Relaxed surfaces of Ta3W13 (Pm-3m)

Miller indices refer to the conventional cell with roughly a = 6.4 Å. A slab's termination, or an adsorbate's site, needn't be the most stable one. Unless it was free, the lattice is the bulk crystal's, which may come from another functional.

A (110) slab with F added as an adsorbate (FTa6W26), relaxed in r2SCAN with the first 16 atoms held:
33
Lattice="6.3758 0 0 0 9.0167 0 0 0 21.6742" pbc="T T F"
Ta 3.188 2.245 6.207
Ta 3.188 6.771 6.207
W 1.555 0 6.307
W 4.82 0 6.307
W 0 2.259 6.326
W 1.579 4.508 6.289
W 4.797 4.508 6.289
W 0 6.758 6.326
W 0 0 8.466
W 3.188 0 8.466
W 1.586 2.243 8.466
W 4.79 2.243 8.466
Ta 0 4.508 8.466
W 3.188 4.508 8.466
W 1.586 6.774 8.466
W 4.79 6.774 8.466
Ta 3.194 2.249 10.732
W 1.58 4.508 10.73
W 4.794 4.512 10.722
Ta 3.189 6.762 10.718
W 1.587 9.005 10.735
W 4.798 -0.001 10.758
W 6.373 2.238 10.758
W 0.003 6.779 10.755
W 1.588 2.29 12.903
W 4.793 2.339 12.941
W 3.187 4.491 12.868
W 6.373 4.492 12.884
W 4.78 6.669 12.918
W 1.596 6.757 12.93
W 3.118 8.963 12.897
Ta 0.011 9.007 13.044
F 4.821 0.741 14.383

A (110) slab with F added as an adsorbate (FTa6W26), relaxed in r2SCAN with the first 16 atoms held:
33
Lattice="6.3758 0 0 0 9.0167 0 0 0 21.6742" pbc="T T F"
Ta 3.188 2.245 6.207
Ta 3.188 6.771 6.207
W 1.555 0 6.307
W 4.82 0 6.307
W 0 2.259 6.326
W 1.579 4.508 6.289
W 4.797 4.508 6.289
W 0 6.758 6.326
W 0 0 8.466
W 3.188 0 8.466
W 1.586 2.243 8.466
W 4.79 2.243 8.466
Ta 0 4.508 8.466
W 3.188 4.508 8.466
W 1.586 6.774 8.466
W 4.79 6.774 8.466
W 1.584 0 10.735
W 4.792 0 10.735
Ta 3.188 2.26 10.712
W 1.579 4.508 10.731
W 4.797 4.508 10.731
Ta 3.188 6.757 10.712
W 0 2.217 10.766
W 0 6.8 10.766
W 3.188 0 12.826
W 1.603 2.294 12.911
W 4.773 2.294 12.911
W 0 4.508 12.883
W 3.188 4.508 12.872
W 1.603 6.723 12.911
W 4.773 6.723 12.911
Ta 0 0 13.276
F 0 0 15.16

A (110) slab with F added as an adsorbate (FTa6W26), relaxed in r2SCAN with the first 16 atoms held:
33
Lattice="6.3758 0 0 0 9.0167 0 0 0 21.6742" pbc="T T F"
Ta 0 0 6.201
W 3.188 0 6.314
W 1.598 2.277 6.267
W 4.778 2.277 6.267
W 0 4.508 6.293
W 3.188 4.508 6.306
W 1.598 6.74 6.267
W 4.778 6.74 6.267
W 1.586 4.508 8.443
W 4.79 4.508 8.443
W 1.586 0 8.466
W 4.79 0 8.466
W 0 2.254 8.454
Ta 3.188 2.254 8.454
W 0 6.763 8.454
Ta 3.188 6.763 8.454
W 0 0.007 10.708
W 1.598 2.243 10.718
W 4.778 2.243 10.718
Ta 0 4.499 10.697
W 1.594 6.771 10.718
W 4.782 6.771 10.718
W 3.188 4.531 10.763
W 3.188 8.993 10.757
W 0 6.756 12.805
W 1.549 0.007 12.873
W 4.827 0.007 12.873
W 0 2.26 12.852
W 1.571 4.492 12.893
W 4.805 4.492 12.893
Ta 3.188 2.246 12.986
Ta 3.188 6.769 13.267
F 3.188 6.78 15.151
